Relaxed point defects in Al2Se2Te (Cc)

Each is one defect in a periodic cell, named by the atoms that it adds and removes. Nearby atoms may have rearranged, and its site needn't be the most stable one. Unless it was free, the lattice is the bulk crystal's, which may come from another functional.

Mg in place of one Al atom (Al19MgSe20Te10, charge +1), loosely relaxed in r2SCAN+rVV10:
50
Lattice="-8.1731 0 -6.4832 6.0015 -10.4973 0.0629 -9.8315 -3.4991 6.2945" pbc="T T T"
Al -8.094 -6.388 -4.086
Al -4.266 -6.215 -4.069
Al -10.085 -2.921 -3.99
Mg -2.111 -9.807 -3.916
Se -6.125 -7.579 -3.292
Se -4.159 -3.869 -3.334
Se -4.22 -11.095 -3.245
Te -7.961 -4.037 -3.177
Se -6.04 -0.581 -3.219
Te -8.093 -11.063 -3
Te -2.1 -7.11 -2.977
Al -15.974 -4.025 -0.988
Al -3.982 -11.223 -0.87
Al -12.05 -11.106 -0.907
Al -9.982 -7.65 -0.865
Al -11.978 -4.079 -0.858
Al -3.899 -4.06 -0.915
Al 0.096 -11.091 -0.762
Al -6.045 -7.655 -0.811
Al 2.025 -7.637 -0.779
Al 0.065 -4.024 -0.716
Te -3.639 -6.673 -0.343
Se -11.98 -13.403 -0.202
Se -14.046 -9.858 -0.218
Se -11.985 -6.464 -0.196
Te -15.755 -6.449 -0.225
Se -5.998 -10.013 -0.142
Se -8.014 -6.42 -0.112
Se 0.05 -6.41 -0.05
Se -5.905 -2.989 -0.075
Se -13.971 -2.918 -0.109
Se -1.993 -10.014 -0.045
Se -1.972 -2.925 0.009
Te -9.881 -3.022 0.089
Te -10.063 -9.992 0.263
Te 2.092 -9.927 0.284
Al -11.864 -6.343 2.245
Al -5.901 -9.867 2.285
Al -7.866 -13.479 2.417
Al -1.932 -9.989 2.402
Al -7.899 -6.35 2.386
Al -5.845 -2.877 2.37
Te -5.594 -7.377 2.861
Se -7.894 -3.99 3.037
Se -7.881 -11.054 3.081
Se -3.976 -11.079 3.132
Se -9.888 -7.536 3.102
Se -1.888 -7.633 3.161
Se -3.919 -4.135 3.154
Te -11.781 -4.06 3.296

Mg in place of one Al atom (Al19MgSe20Te10, atomic moments summing to 0.6 μB), relaxed in r2SCAN+rVV10:
50
Lattice="-8.1731 0 -6.4832 6.0015 -10.4973 0.0629 -9.8315 -3.4991 6.2945" pbc="T T T"
Al -8.067 -6.4 -4.074
Al -10.116 -2.957 -4.062
Al -2.096 -9.964 -4.023
Al -4.056 -6.449 -3.949
Se -4.156 -11.091 -3.295
Se -6.1 -7.592 -3.258
Se -4.042 -4.045 -3.312
Se -6.252 -0.735 -3.241
Te -2.005 -7.629 -3.052
Te -8.076 -4.085 -3.059
Al -15.965 -4.113 -1.023
Al -9.954 -7.627 -0.92
Al -12.084 -4.086 -0.914
Al -3.97 -4.098 -0.875
Al -11.986 -11.056 -0.819
Al -4.009 -11.121 -0.843
Al -0.061 -11.058 -0.784
Al -5.973 -7.542 -0.79
Al 2.061 -7.54 -0.825
Al 0.019 -4.056 -0.741
Se -14.047 -2.903 -0.275
Se -11.971 -13.438 -0.186
Se -11.953 -6.451 -0.172
Te 2.165 -9.992 -0.059
Se -13.991 -9.886 -0.108
Se -5.979 -9.911 -0.094
Se -8.004 -6.425 -0.063
Se -5.974 -2.935 -0.134
Te -9.863 -9.966 0.033
Se -2.057 -9.926 0.01
Te -15.933 -6.425 0.021
Se 0.038 -6.433 -0.025
Se -2.008 -2.903 -0.038
Te -3.882 -6.417 0.104
Te -9.994 -2.993 0.107
Al -11.836 -6.374 2.277
Al -5.88 -2.915 2.306
Mg -8.046 -13.345 2.396
Al -5.881 -9.82 2.37
Al -7.896 -6.473 2.4
Al -1.928 -9.966 2.466
Se -7.905 -4.078 3.017
Se -7.917 -10.845 3.089
Se -9.922 -7.642 3.098
Se -1.903 -7.581 3.12
Se -3.937 -4.147 3.111
Te -11.703 -3.974 3.116
Se -3.951 -11.084 3.193
Te 0.236 -11.027 3.23
Te -5.769 -7.485 3.312

Mg in place of one Al atom (Al39MgSe40Te20, charge -1), relaxed in r2SCAN+rVV10:
100
Lattice="4.3431 0 12.8406 12.0031 6.9982 0.1258 -3.83 13.9964 6.3574" pbc="T T T"
Al 6.11 4.147 2.463
Al 4.104 7.518 2.516
Al 12.124 7.526 2.489
Al 10.115 11.001 2.558
Se 4.124 9.91 3.14
Se 4.105 3.063 3.172
Se 2.07 6.396 3.236
Se 10.063 6.399 3.195
Se 10.147 13.389 3.202
Se 8.076 9.905 3.295
Te 0.136 2.841 3.41
Te 6.211 6.478 3.445
Al 4.202 2.972 5.556
Al 10.2 6.426 5.635
Al 4.207 9.927 5.585
Al 10.221 13.428 5.644
Al 2.173 6.5 5.686
Al 8.184 10.004 5.749
Al 2.143 13.482 5.673
Al 8.171 16.994 5.746
Se 2.189 4.126 6.339
Se 2.216 11.089 6.325
Se 0.14 14.591 6.312
Se 0.148 7.632 6.412
Se 8.205 7.62 6.397
Se 8.211 14.601 6.38
Se 6.146 4.141 6.477
Se 6.152 11.114 6.477
Se 6.136 18.103 6.477
Te 4.233 7.624 6.634
Se 12.124 7.622 6.551
Te -1.786 11.125 6.576
Te 4.198 14.63 6.647
Te 10.231 11.143 6.714
Al 2.302 4.083 8.766
Al 8.301 7.584 8.837
Al 2.361 11.101 8.785
Al 8.299 14.568 8.823
Al 6.269 4.007 8.913
Al 0.279 7.526 8.863
Al 6.26 10.986 8.933
Mg 0.269 14.525 8.905
Al 6.246 18.003 8.93
Al 12.265 7.504 8.988
Se 0.324 9.901 9.491
Se 4.239 2.882 9.648
Se 6.3 6.391 9.571
Se 4.27 9.788 9.63
Se 12.3 9.898 9.624
Se -1.868 13.276 9.608
Se 6.305 13.377 9.559
Se 10.237 6.385 9.725
Se 10.253 13.394 9.71
Se 4.217 16.895 9.659
Te 2.315 6.366 9.842
Te 8.338 9.877 9.889
Te 2.46 13.319 9.865
Te 8.299 16.853 9.892
Al 0.387 9.936 11.926
Al 6.382 6.415 12.013
Al 6.372 13.431 11.999
Al -1.697 13.5 11.989
Al 4.355 2.976 12.106
Al 12.389 9.938 12.061
Al 4.349 9.994 12.069
Al 4.338 17.002 12.105
Al 10.354 6.501 12.176
Al 10.358 13.513 12.159
Se 4.385 0.597 12.745
Se 10.383 4.135 12.841
Se 4.388 7.614 12.75
Se 2.327 11.112 12.827
Se 10.388 11.127 12.806
Se 4.381 14.622 12.755
Se 10.393 18.113 12.814
Se 8.318 7.617 12.904
Se 14.333 11.123 12.947
Se 8.323 14.621 12.885
Te 0.351 14.659 12.949
Te 6.387 4.134 13.085
Te 12.414 7.646 13.112
Te 6.386 11.134 13.051
Te 12.398 14.647 13.14
Te 6.393 18.137 13.062
Al 4.482 7.596 15.187
Al 10.474 11.092 15.248
Al 4.471 14.576 15.195
Al 10.469 18.079 15.243
Al 2.428 10.995 15.268
Al 8.43 14.511 15.337
Se 2.45 13.382 15.887
Se 8.464 16.897 15.984
Se 6.42 13.373 16.051
Se 12.4 16.878 16.138
Te 4.483 16.881 16.243
Te 4.48 9.88 16.261
Te 10.482 13.38 16.315
Te 10.485 20.365 16.314
Al 2.575 13.417 18.333
Al 8.532 16.913 18.434
